Relaxed surfaces of V12Ni (R-3m)

Miller indices refer to the conventional cell with roughly a = 4.8 Å, c = 26.4 Å. A slab's termination, or an adsorbate's site, needn't be the most stable one. Unless it was free, the lattice is the bulk crystal's, which may come from another functional.

A (10-11) slab with NiV2 beyond the crystal's formula (6 Ni and 62 V atoms, net moment 5.9 μB), relaxed in r2SCAN:
68
Lattice="9.2955 0 0 2.4483 9.2217 0 0 0 25.4461" pbc="T T F"
V 6.393 8.178 7.49
Ni 5.22 3.49 7.83
V 7.64 2.936 8.132
V 8.773 7.536 8.129
V 8.351 0.289 8.256
V 9.586 4.861 8.291
V 5.791 0.924 8.552
V 7.014 5.544 8.575
V 2.915 4.125 8.699
V 4.188 8.77 8.796
V 4.744 6.161 8.907
V 3.577 1.464 8.969
V 0.721 2.291 9.347
V 2.069 6.826 9.364
V 5.448 3.487 10.02
V 6.662 8.1 9.952
V 7.537 1.728 10.308
V 8.135 3.976 10.324
V 8.778 6.358 10.336
V 9.363 8.57 10.334
Ni 1.222 4.605 10.69
Ni 11.734 9.214 10.674
V 2.318 0.614 11.039
V 2.938 2.915 10.999
V 3.536 5.225 11.017
V 4.168 7.536 11.039
V 5.032 1.123 11.365
V 6.252 5.749 11.362
V 9.661 2.382 12.143
V 10.901 6.973 12.132
V 7.559 0.448 12.37
V 8.791 5.087 12.381
V 6.985 3.08 12.591
V 8.169 7.706 12.583
V 4.759 3.674 12.856
V 6.024 8.269 12.863
V 2.952 1.667 13.065
V 4.185 6.305 13.077
V 2.083 4.372 13.303
V 3.292 9.003 13.314
V 5.492 1.004 14.084
V 6.712 5.63 14.081
V 8.208 1.528 14.429
V 8.806 3.839 14.447
V 9.426 6.14 14.407
V 10.024 8.439 14.407
Ni 1.226 2.149 14.756
Ni 2.458 6.761 14.772
V 2.966 0.396 15.11
V 3.609 2.778 15.122
V 4.207 5.025 15.138
V 4.829 7.405 15.112
V 6.295 3.267 15.426
V 7.53 7.876 15.494
V 1.728 4.463 16.099
V 2.828 9.149 16.083
V 7 0.593 16.539
V 8.167 5.29 16.477
V 8.828 2.628 16.747
V 10.004 7.206 16.65
V 4.73 1.209 16.871
V 5.953 5.829 16.894
V 2.158 1.893 17.155
V 3.392 6.464 17.19
V 4.104 3.817 17.315
V 5.419 8.439 17.317
Ni 6.524 3.264 17.616
V 7.799 7.797 17.956

A (10-11) slab with Ni3V10 beyond the crystal's formula (5 Ni and 34 V atoms, net moment 1.3 μB), relaxed in r2SCAN:
39
Lattice="4.7706 0 0 -2.3853 8.9842 0 0 0 26.4582" pbc="T T F"
Ni 0 2.089 7.528
V 2.385 3.692 7.728
V 2.385 0.323 7.971
V -1.056 6.755 8.628
V 1.056 6.755 8.628
V 0 4.34 8.798
Ni 2.385 8.953 9.013
V 1.208 2.085 9.522
V 3.562 2.085 9.522
V 2.385 4.598 10
V 0 8.759 10.517
V 2.385 7.278 10.697
V 0 5.991 10.977
V 0 3.646 11.411
V 2.385 2.412 11.597
V 0 0.877 11.814
V 2.385 5.046 12.565
V -1.214 7.52 12.787
V 1.214 7.52 12.787
Ni 2.385 0.633 13.229
V 1.171 2.731 13.671
V 3.6 2.731 13.671
V 0 5.205 13.893
V 0 0.389 14.645
V 0 7.839 14.862
V 2.385 6.605 15.048
V 2.385 4.26 15.482
V 0 2.973 15.762
V 2.385 1.492 15.941
V 0 5.653 16.458
V -1.177 8.166 16.936
V 1.177 8.166 16.936
Ni 0 1.298 17.446
V 2.385 5.911 17.66
V 1.33 3.495 17.83
V 3.441 3.495 17.83
V 2.385 0.943 18.487
V 0 6.559 18.731
Ni 2.385 8.162 18.93

A (10-11) slab with V8 beyond the crystal's formula (2 Ni and 32 V atoms, net moment 7.1 μB), relaxed in r2SCAN:
34
Lattice="4.7706 0 0 -2.3853 8.9842 0 0 0 25.4461" pbc="T T F"
V 0 4.021 7.49
V 0 6.432 8.099
V 2.385 7.925 8.276
V 2.385 5.303 8.608
V 0 1.805 8.807
V 2.385 2.998 8.907
V 2.385 0.266 9.363
V 0 4.365 9.971
V -1.154 6.858 10.312
V 1.154 6.858 10.312
Ni 0 0.016 10.687
V 1.184 2.11 11.064
V 3.586 2.11 11.064
V 2.385 4.587 11.368
V 0 8.736 12.135
V 2.385 7.202 12.376
V 0 5.934 12.536
V 0 3.684 12.911
V 2.385 2.416 13.07
V 0 0.881 13.311
V 2.385 5.03 14.078
V -1.184 7.508 14.382
V 1.184 7.508 14.382
Ni 2.385 0.617 14.759
V 1.154 2.76 15.134
V 3.617 2.76 15.134
V 0 5.252 15.475
V 0 0.367 16.083
V 2.385 6.619 16.539
V 0 7.813 16.639
V 2.385 4.314 16.838
V 2.385 1.692 17.17
V 0 3.186 17.347
V 0 5.596 17.957

A (10-11) slab with Ni7 beyond the crystal's formula (9 Ni and 24 V atoms, net moment 5.6 μB), relaxed in r2SCAN:
33
Lattice="4.7706 0 0 -2.3853 8.9842 0 0 0 24.087" pbc="T T F"
Ni -1.178 6.719 7.753
Ni 1.162 6.716 7.755
Ni -0.017 4.537 7.945
Ni 2.364 8.912 8.097
V 3.697 2.145 8.333
V 1.119 2.168 8.253
V 2.377 4.645 8.734
V 0.001 8.714 9.399
V 2.384 7.215 9.645
V -0.003 6.05 9.877
V 2.377 2.389 10.248
V -0.007 3.696 10.276
V -0.002 0.858 10.587
V 2.388 5.024 11.364
V -1.21 7.53 11.705
V 1.212 7.524 11.711
Ni 2.385 0.633 12.044
V 1.174 2.726 12.376
V 3.596 2.721 12.382
V -0.003 5.227 12.723
V 0.002 0.408 13.5
V 2.392 6.555 13.811
V 0.008 7.862 13.839
V 2.388 4.201 14.21
V 0.002 3.035 14.442
V 2.385 1.537 14.688
V 0.008 5.606 15.353
V -1.311 8.106 15.754
V 1.267 8.083 15.834
Ni 0.021 1.339 15.99
Ni 2.403 5.714 16.142
Ni 1.223 3.534 16.332
Ni 3.564 3.531 16.334

A (10-11) slab with Ni9V6 beyond the crystal's formula (11 Ni and 30 V atoms, net moment 4.7 μB), relaxed in r2SCAN:
41
Lattice="4.7706 0 0 -2.3853 8.9842 0 0 0 27.1575" pbc="T T F"
Ni 0 1.809 7.894
Ni 2.385 2.752 8.003
Ni 2.385 5.066 8.01
Ni 2.385 0.305 8.569
V 0 4.313 8.984
V -1.055 6.907 8.958
V 1.055 6.907 8.958
Ni 2.385 8.937 9.495
V 1.179 2.032 9.906
V 3.591 2.032 9.906
V 2.385 4.613 10.275
V 0 8.725 10.95
V 2.385 7.196 11.092
V 0 5.996 11.288
V 0 3.656 11.714
V 2.385 2.427 11.923
V 0 0.873 12.172
V 2.385 5.053 12.9
V -1.213 7.517 13.173
V 1.213 7.517 13.173
Ni 2.385 0.633 13.579
V 1.172 2.734 13.985
V 3.598 2.734 13.985
V 0 5.197 14.257
V 0 0.393 14.985
V 0 7.824 15.235
V 2.385 6.595 15.444
V 2.385 4.255 15.869
V 0 3.055 16.066
V 2.385 1.526 16.207
V 0 5.638 16.882
V -1.206 8.219 17.252
V 1.206 8.219 17.252
Ni 0 1.314 17.663
V 1.33 3.343 18.2
V 3.44 3.343 18.2
V 2.385 5.938 18.173
Ni 2.385 0.961 18.589
Ni 0 5.185 19.147
Ni 0 7.499 19.154
Ni 2.385 8.442 19.263

A (10-11) slab with Cl added as an adsorbate (1 Cl, 6 Ni and 72 V atoms, net moment 8 μB), relaxed in r2SCAN with the first 40 atoms held:
79
Lattice="2.3853 8.9842 0 -9.5412 0 0 0 0 26.4582" pbc="T T F"
V -4.771 2.239 6.053
V 0 2.239 6.053
V -7.156 3.778 6.463
V -2.385 3.778 6.463
V -7.156 0.298 6.754
V -2.385 0.298 6.754
V -5.838 6.745 7.362
V -3.703 6.745 7.362
V -1.067 6.745 7.362
V 1.067 6.745 7.362
V -4.771 4.355 7.572
V 0 4.355 7.572
Ni -7.156 8.967 7.722
Ni -2.385 8.967 7.722
V -8.344 2.109 8.234
V -5.968 2.109 8.234
V -3.573 2.109 8.234
V -1.198 2.109 8.234
V -7.156 4.617 8.768
V -2.385 4.617 8.768
V -4.771 8.748 9.281
V 0 8.748 9.281
V -7.156 7.283 9.437
V -2.385 7.283 9.437
V -4.771 5.994 9.728
V 0 5.994 9.728
V -4.771 3.636 10.188
V 0 3.636 10.188
V -7.156 2.409 10.324
V -2.385 2.409 10.324
V -4.771 0.88 10.572
V 0 0.88 10.572
V -7.156 5.041 11.313
V -2.385 5.041 11.313
V -5.98 7.519 11.529
V -3.562 7.519 11.529
V -1.209 7.519 11.529
V 1.209 7.519 11.529
Ni -7.156 0.633 11.979
Ni -2.385 0.633 11.979
V -8.351 2.735 12.418
V -5.952 2.74 12.434
V -3.61 2.729 12.433
V -1.169 2.726 12.426
V 0 5.202 12.645
V -4.766 5.209 12.662
V -4.772 0.389 13.377
V 0.002 0.39 13.386
V -0.002 7.827 13.609
V -4.771 7.846 13.651
V -7.144 6.593 13.774
V -2.396 6.603 13.775
V -2.384 4.244 14.226
V -7.157 4.26 14.263
V 0.01 2.958 14.511
V -2.38 1.477 14.643
V -4.774 2.966 14.551
V -7.16 1.512 14.668
V -4.765 5.633 15.234
V 0.005 5.635 15.185
V -1.189 8.143 15.668
V 1.207 8.114 15.666
V -5.94 8.158 15.742
V -3.573 8.164 15.739
Ni -0.025 1.27 16.236
Ni -4.724 1.28 16.261
V -7.156 5.898 16.419
V -2.362 5.914 16.416
V -3.311 3.407 16.646
V -8.347 3.572 16.588
V -1.382 3.438 16.651
V -5.933 3.578 16.676
V -7.164 1.027 17.184
V -2.358 0.85 17.275
V -4.742 6.525 17.529
V 0.009 6.457 17.517
V -7.202 8.046 17.929
V -2.311 8.049 17.931
Cl 0.035 8.353 19.252

A (10-11) slab with Cl added as an adsorbate (1 Cl, 6 Ni and 72 V atoms, net moment 6 μB), relaxed in r2SCAN with the first 40 atoms held:
79
Lattice="2.3853 8.9842 0 -9.5412 0 0 0 0 26.4582" pbc="T T F"
V -4.771 2.239 6.053
V 0 2.239 6.053
V -7.156 3.778 6.463
V -2.385 3.778 6.463
V -7.156 0.298 6.754
V -2.385 0.298 6.754
V -5.838 6.745 7.362
V -3.703 6.745 7.362
V -1.067 6.745 7.362
V 1.067 6.745 7.362
V -4.771 4.355 7.572
V 0 4.355 7.572
Ni -7.156 8.967 7.722
Ni -2.385 8.967 7.722
V -8.344 2.109 8.234
V -5.968 2.109 8.234
V -3.573 2.109 8.234
V -1.198 2.109 8.234
V -7.156 4.617 8.768
V -2.385 4.617 8.768
V -4.771 8.748 9.281
V 0 8.748 9.281
V -7.156 7.283 9.437
V -2.385 7.283 9.437
V -4.771 5.994 9.728
V 0 5.994 9.728
V -4.771 3.636 10.188
V 0 3.636 10.188
V -7.156 2.409 10.324
V -2.385 2.409 10.324
V -4.771 0.88 10.572
V 0 0.88 10.572
V -7.156 5.041 11.313
V -2.385 5.041 11.313
V -5.98 7.519 11.529
V -3.562 7.519 11.529
V -1.209 7.519 11.529
V 1.209 7.519 11.529
Ni -7.156 0.633 11.979
Ni -2.385 0.633 11.979
V -8.37 2.729 12.438
V -5.951 2.73 12.427
V -3.592 2.73 12.426
V -1.171 2.729 12.436
V -4.771 5.204 12.639
V 0 5.204 12.644
V -4.771 0.382 13.389
V 0.001 0.387 13.392
V -4.773 7.845 13.633
V 0.003 7.838 13.633
V -7.15 6.599 13.755
V -2.39 6.602 13.758
V -7.156 4.245 14.245
V -2.385 4.246 14.244
V -4.772 2.966 14.522
V -0.001 2.97 14.56
V -7.157 1.507 14.687
V -2.385 1.505 14.679
V -4.771 5.637 15.167
V 0 5.602 15.17
V -5.972 8.123 15.719
V -3.569 8.127 15.718
V -1.177 8.112 15.724
V 1.182 8.109 15.722
Ni -4.759 1.265 16.223
Ni -0.008 1.253 16.214
V -7.154 5.867 16.356
V -2.387 5.871 16.362
V -6.052 3.511 16.601
V -3.489 3.519 16.599
V -8.245 3.494 16.708
V -1.292 3.503 16.708
V -7.139 0.939 17.196
V -2.397 0.966 17.192
V -0.003 6.25 17.508
V -4.769 6.454 17.46
V -7.243 7.935 17.892
V -2.299 7.94 17.895
Cl 0.001 4.156 18.701

A (10-11) slab (6 Ni and 72 V atoms, net moment 8.3 μB), relaxed in r2SCAN with the first 40 atoms held:
78
Lattice="2.3853 8.9842 0 -9.5412 0 0 0 0 26.4582" pbc="T T F"
V -4.771 2.239 6.053
V 0 2.239 6.053
V -7.156 3.778 6.463
V -2.385 3.778 6.463
V -7.156 0.298 6.754
V -2.385 0.298 6.754
V -5.838 6.745 7.362
V -3.703 6.745 7.362
V -1.067 6.745 7.362
V 1.067 6.745 7.362
V -4.771 4.355 7.572
V 0 4.355 7.572
Ni -7.156 8.967 7.722
Ni -2.385 8.967 7.722
V -8.344 2.109 8.234
V -5.968 2.109 8.234
V -3.573 2.109 8.234
V -1.198 2.109 8.234
V -7.156 4.617 8.768
V -2.385 4.617 8.768
V -4.771 8.748 9.281
V 0 8.748 9.281
V -7.156 7.283 9.437
V -2.385 7.283 9.437
V -4.771 5.994 9.728
V 0 5.994 9.728
V -4.771 3.636 10.188
V 0 3.636 10.188
V -7.156 2.409 10.324
V -2.385 2.409 10.324
V -4.771 0.88 10.572
V 0 0.88 10.572
V -7.156 5.041 11.313
V -2.385 5.041 11.313
V -5.98 7.519 11.529
V -3.562 7.519 11.529
V -1.209 7.519 11.529
V 1.209 7.519 11.529
Ni -7.156 0.633 11.979
Ni -2.385 0.633 11.979
V -8.356 2.736 12.417
V -5.95 2.737 12.424
V -3.605 2.73 12.433
V -1.169 2.728 12.431
V 0 5.208 12.644
V -4.768 5.212 12.652
V -4.772 0.388 13.383
V -0.001 0.388 13.386
V -4.771 7.85 13.645
V 0 7.837 13.631
V -7.151 6.598 13.769
V -2.392 6.62 13.774
V -7.159 4.254 14.242
V -2.389 4.259 14.222
V -4.771 2.972 14.537
V 0.002 2.969 14.518
V -7.158 1.521 14.664
V -2.384 1.481 14.66
V -4.77 5.632 15.208
V 0.004 5.633 15.192
V -1.19 8.146 15.714
V 1.2 8.124 15.71
V -5.948 8.156 15.738
V -3.585 8.171 15.733
Ni -4.757 1.3 16.247
Ni -0.008 1.288 16.228
V -7.146 5.892 16.397
V -2.384 5.922 16.398
V -3.34 3.468 16.642
V -1.405 3.474 16.644
V -8.337 3.575 16.554
V -5.972 3.568 16.626
V -2.375 0.912 17.205
V -7.166 1.044 17.185
V -4.739 6.506 17.521
V -0.008 6.506 17.494
V -7.158 8.022 17.903
V -2.377 8.053 17.904
